Relaxed structures from a DFT study of B on N's site in free-standing monolayer h-BN

They can include metastable forms and reference structures, such as a clean host or a free molecule. Learned potentials proposed many of the starting structures, and made any amorphous part.

A slab (B145N143, charge -2), relaxed in r2SCAN+rVV10:
288
Lattice="29.9931 0 0 -14.9966 25.9748 0 0 0 16" pbc="T T F"
B 12.494 -0.002 7.149
B 14.997 -0.001 7.125
B 17.499 -0.002 7.146
N 14.997 1.442 7.141
B -7.495 12.987 7.149
B -4.996 12.986 7.147
B -2.497 12.985 7.148
N -7.497 14.431 7.132
N -4.998 14.431 7.116
N -2.499 14.431 7.108
N 0 14.431 7.106
N 2.499 14.431 7.109
N 4.998 14.431 7.119
N 7.497 14.431 7.135
B -8.747 15.155 7.143
B -6.247 15.153 7.118
B -3.748 15.151 7.101
B -1.249 15.151 7.092
B 1.249 15.151 7.093
B 3.748 15.151 7.103
B 6.247 15.153 7.121
B 8.747 15.155 7.146
N -8.747 16.597 7.149
N -6.247 16.596 7.111
N -3.748 16.595 7.083
N -1.249 16.595 7.068
N 1.249 16.595 7.069
N 3.748 16.595 7.084
N 6.247 16.596 7.112
B -7.498 17.32 7.136
B -4.999 17.318 7.096
B -2.499 17.317 7.07
B 0 17.316 7.062
B 2.499 17.317 7.071
B 4.999 17.318 7.097
B 7.498 17.32 7.137
N -4.998 18.76 7.099
N -2.499 18.76 7.065
N 0 18.76 7.054
N 2.499 18.76 7.065
N 4.998 18.76 7.099
B -6.25 19.484 7.135
B -3.75 19.482 7.085
B -1.25 19.481 7.06
B 1.25 19.481 7.06
B 3.75 19.482 7.085
B 6.25 19.484 7.134
N -3.748 20.924 7.097
N -1.249 20.924 7.066
N 1.249 20.924 7.065
N 3.748 20.924 7.096
B -5.001 21.647 7.138
B -2.501 21.646 7.087
B 0 21.646 7.07
B 2.5 21.646 7.086
B 5.001 21.647 7.136
N -2.499 23.088 7.104
N 0 23.088 7.084
N 2.499 23.088 7.102
B -3.752 23.81 7.143
B -1.251 23.81 7.101
B 1.251 23.81 7.1
B 3.752 23.81 7.14
N -1.25 25.252 7.119
N 1.25 25.252 7.118
B 9.992 -0.002 7.218
B 20.001 -0.002 7.214
N 9.997 1.441 7.237
N 12.497 1.441 7.165
N 17.497 1.441 7.162
N 19.996 1.441 7.231
B 11.242 2.161 7.204
B 13.745 2.162 7.157
B 16.248 2.162 7.155
B 18.751 2.161 7.2
N 11.246 3.606 7.212
N 13.746 3.606 7.167
N 16.247 3.606 7.166
N 18.747 3.606 7.207
B 12.493 4.326 7.188
B 14.997 4.326 7.167
B 17.5 4.326 7.185
B 20.004 4.324 7.247
N 9.995 5.77 7.244
N 12.496 5.771 7.189
N 14.997 5.771 7.17
N 17.497 5.771 7.186
N 19.998 5.77 7.238
B 11.241 6.49 7.209
B 13.745 6.491 7.176
B 16.248 6.491 7.174
B 18.752 6.49 7.205
N 8.745 7.936 7.244
N 11.245 7.936 7.197
N 13.746 7.936 7.171
N 16.247 7.936 7.17
N 18.748 7.936 7.192
N 21.248 7.936 7.238
B 9.991 8.655 7.208
B 12.494 8.656 7.178
B 14.997 8.657 7.167
B 17.499 8.656 7.175
B 20.002 8.655 7.203
B 22.503 8.653 7.247
N -4.996 10.102 7.236
N 4.996 10.102 7.241
N 7.496 10.101 7.212
N 9.996 10.101 7.186
N 12.496 10.101 7.169
N 14.997 10.101 7.162
N 17.497 10.101 7.166
N 19.998 10.101 7.181
N 22.498 10.101 7.206
B -6.243 10.82 7.2
B -3.744 10.819 7.222
B -1.248 10.819 7.239
B 1.248 10.819 7.241
B 3.744 10.819 7.226
B 6.243 10.82 7.205
B 8.743 10.821 7.186
B 11.244 10.822 7.171
B 13.746 10.824 7.163
B 16.247 10.824 7.162
B 18.749 10.822 7.168
B 21.25 10.821 7.181
N -6.247 12.266 7.161
N -3.747 12.267 7.167
N -1.249 12.267 7.173
N 1.249 12.267 7.175
N 3.748 12.267 7.17
N 6.247 12.266 7.165
N 8.746 12.266 7.162
N 11.246 12.267 7.162
N 13.746 12.267 7.163
N 16.247 12.267 7.162
N 18.747 12.267 7.159
N 21.247 12.266 7.158
B 0 12.985 7.15
B 2.498 12.985 7.15
B 4.996 12.986 7.15
B 7.495 12.987 7.153
B 9.995 12.989 7.159
B 12.496 12.991 7.164
B 14.997 12.991 7.167
B 17.497 12.991 7.163
B 19.998 12.989 7.155
N 9.997 14.432 7.155
N 12.496 14.433 7.172
N 14.997 14.433 7.179
N 17.497 14.433 7.171
N 19.997 14.432 7.152
B 11.247 15.157 7.171
B 13.747 15.159 7.189
B 16.247 15.159 7.188
B 18.746 15.157 7.169
N 8.747 16.597 7.15
N 11.246 16.598 7.19
N 13.746 16.598 7.218
N 16.247 16.598 7.218
N 18.747 16.598 7.189
B -9.998 17.323 7.183
B 9.998 17.323 7.184
B 12.497 17.327 7.226
B 14.997 17.328 7.245
B 17.496 17.327 7.226
N -9.996 18.762 7.215
N -7.497 18.761 7.151
N 7.497 18.761 7.151
N 9.996 18.762 7.214
B -8.749 19.488 7.202
B 8.749 19.488 7.201
N -8.746 20.925 7.242
N -6.247 20.924 7.158
N 6.247 20.924 7.156
N 8.746 20.925 7.24
B -7.501 21.65 7.22
B 7.501 21.649 7.217
N -4.998 23.088 7.163
N 4.998 23.087 7.16
B -6.253 23.811 7.226
B 6.253 23.811 7.222
N -3.749 25.252 7.164
N 3.749 25.252 7.161
B 7.489 -0.002 7.341
B 22.504 -0.003 7.336
B 8.739 2.16 7.301
B 21.254 2.16 7.294
N 8.746 3.605 7.303
N 21.247 3.605 7.297
B 9.989 4.324 7.253
N 7.496 5.771 7.336
N 22.497 5.771 7.329
B 8.738 6.488 7.274
B 21.255 6.488 7.268
N 6.245 7.937 7.306
N 23.748 7.937 7.299
B -4.99 8.653 7.3
B 4.99 8.653 7.306
B 7.49 8.653 7.253
N -2.497 10.103 7.265
N 0 10.104 7.28
N 2.498 10.103 7.268
N 12.496 18.763 7.274
N 14.997 18.763 7.303
N 17.497 18.763 7.274
B -11.248 19.492 7.275
B 11.248 19.492 7.274
B 13.747 19.496 7.332
B 16.246 19.496 7.332
N -11.244 20.925 7.338
N 11.244 20.925 7.337
B -10 21.655 7.325
B 10 21.655 7.323
N -7.496 23.087 7.261
N 7.496 23.087 7.257
N -6.248 25.251 7.256
N 6.248 25.251 7.251
N 7.5 1.44 7.362
N 22.493 1.44 7.356
N 23.744 3.606 7.447
B 7.485 4.322 7.365
B 22.508 4.322 7.357
B 6.236 6.486 7.367
B 23.757 6.486 7.359
N -3.747 7.94 7.366
N -1.248 7.941 7.422
N 1.248 7.941 7.424
N 3.747 7.94 7.371
B -2.493 8.652 7.35
B 0 8.653 7.377
B 2.493 8.652 7.354
N 13.745 20.925 7.421
N 16.248 20.925 7.421
B -12.497 21.66 7.434
B 12.497 21.66 7.433
N -9.993 23.088 7.397
N 9.993 23.088 7.393
B -8.753 23.813 7.356
B 8.753 23.813 7.352
N -8.745 25.25 7.406
N 8.745 25.25 7.401
B 4.988 -0.002 7.544
B 25.006 -0.002 7.538
B 6.237 2.158 7.461
B 23.756 2.158 7.454
N 6.25 3.606 7.455
B 4.982 4.319 7.538
B 25.011 4.319 7.531
N 4.998 5.774 7.458
N 24.995 5.774 7.451
B -3.737 6.487 7.463
B 3.737 6.487 7.469
B 14.997 21.666 7.504
N -12.49 23.083 7.544
N 12.489 23.083 7.542
B -11.252 23.821 7.533
B 11.252 23.821 7.53
N 5.008 1.439 7.565
N 24.985 1.439 7.559
N -2.501 5.782 7.572
N 2.501 5.782 7.576
B -1.243 6.485 7.558
B 1.243 6.485 7.56
N -11.242 25.25 7.645
N 11.242 25.25 7.641
B 3.737 2.152 7.738
B 26.256 2.152 7.732
N 3.758 3.613 7.694
N 26.235 3.613 7.688
B -2.483 4.324 7.74
B 2.482 4.324 7.745
N 0 5.779 7.666
N 14.996 23.078 7.663
B -13.743 23.827 7.716
B 13.742 23.827 7.715
B 2.486 0.007 7.877
B 27.507 0.007 7.874
B 0 4.313 7.893
N 2.537 1.445 7.965
N 27.456 1.445 7.961
N -1.271 3.637 7.971
N 1.271 3.637 7.973
N -13.731 25.218 7.953
N 13.731 25.218 7.951
B 1.28 2.18 8.366
B 28.712 2.18 8.364
B 14.996 25.937 8.354
B -0.001 1.437 8.946
